Relaxed surfaces of InClF2 (P-1)

Miller indices refer to the conventional cell with roughly a = 5.7 Å, b = 8.0 Å, c = 6.8 Å, alpha = 90.0°, beta = 97.0°, gamma = 96.0°. A slab's termination, or an adsorbate's site, needn't be the most stable one. Unless it was free, the lattice is the bulk crystal's, which may come from another functional.

A (100) slab (8 Cl, 16 F and 8 In atoms), relaxed in r2SCAN+rVV10:
32
Lattice="6.8322 0 0 -0.0836 8.1294 0 0 0 23.6968" pbc="T T F"
Cl 1.658 4.438 7.162
Cl 5.067 7.71 7.221
F 5.095 4.282 7.751
F 1.641 7.825 7.825
F 0.015 1.992 8.533
F 3.385 1.991 8.496
In 3.376 4.033 8.926
In -0.039 4.032 8.958
In -0.061 8.093 9.015
In 3.354 8.098 9.002
F 3.377 6.057 9.43
F 6.766 6.056 9.459
F 1.68 3.786 10.131
F 5.143 0.231 10.195
Cl 5.065 3.615 10.709
Cl 1.738 0.342 10.798
Cl 3.94 6.311 12.899
Cl 0.614 3.038 12.988
F 0.535 6.422 13.502
F 3.998 2.866 13.566
F 5.744 0.596 14.238
F 2.301 0.595 14.267
In 5.717 2.62 14.739
In 2.241 6.684 14.695
In 5.656 6.689 14.682
In 2.302 2.62 14.771
F 2.293 4.661 15.201
F 5.664 4.66 15.164
F 0.583 2.37 15.945
F 3.954 6.957 15.872
Cl 4.021 2.214 16.535
Cl 0.528 7.072 16.476

A (100) slab (12 Cl, 24 F and 12 In atoms), relaxed in r2SCAN+rVV10 with the first 16 atoms held:
48
Lattice="6.8322 0 0 -0.0836 8.1294 0 0 0 29.4607" pbc="T T F"
Cl 3.966 6.3 12.934
Cl 0.605 3.019 12.971
F 4.011 2.821 13.536
F 0.552 6.374 13.546
F 2.284 0.554 14.263
F 5.785 0.556 14.269
In 2.304 2.588 14.73
In 5.72 2.588 14.73
In 2.262 6.652 14.73
In 5.678 6.652 14.73
F 2.325 4.622 15.198
F 5.656 4.619 15.192
F 0.597 2.354 15.925
F 3.973 6.931 15.915
Cl 4.003 2.156 16.49
Cl 0.559 7.004 16.527
Cl 1.658 4.438 7.162
Cl 5.067 7.71 7.221
F 5.095 4.282 7.751
F 1.641 7.825 7.825
F 0.015 1.992 8.533
F 3.385 1.991 8.496
In 3.376 4.033 8.926
In -0.039 4.032 8.958
In -0.061 8.093 9.015
In 3.354 8.098 9.002
F 3.377 6.057 9.43
F 6.766 6.056 9.459
F 1.68 3.786 10.131
F 5.143 0.231 10.195
Cl 5.065 3.615 10.709
Cl 1.738 0.342 10.798
Cl 2.87 4.834 18.663
Cl 6.376 1.56 18.752
F 2.928 1.389 19.33
F 6.297 4.945 19.266
F 1.147 7.247 20.031
F 4.591 7.249 20.002
In 4.586 5.212 20.446
In 1.232 1.143 20.535
In 4.647 1.143 20.503
In 1.171 5.207 20.459
F 4.594 3.183 20.928
F 1.223 3.184 20.965
F 2.884 5.48 21.636
F 6.345 0.893 21.709
Cl 6.29 5.595 22.24
Cl 2.951 0.737 22.299
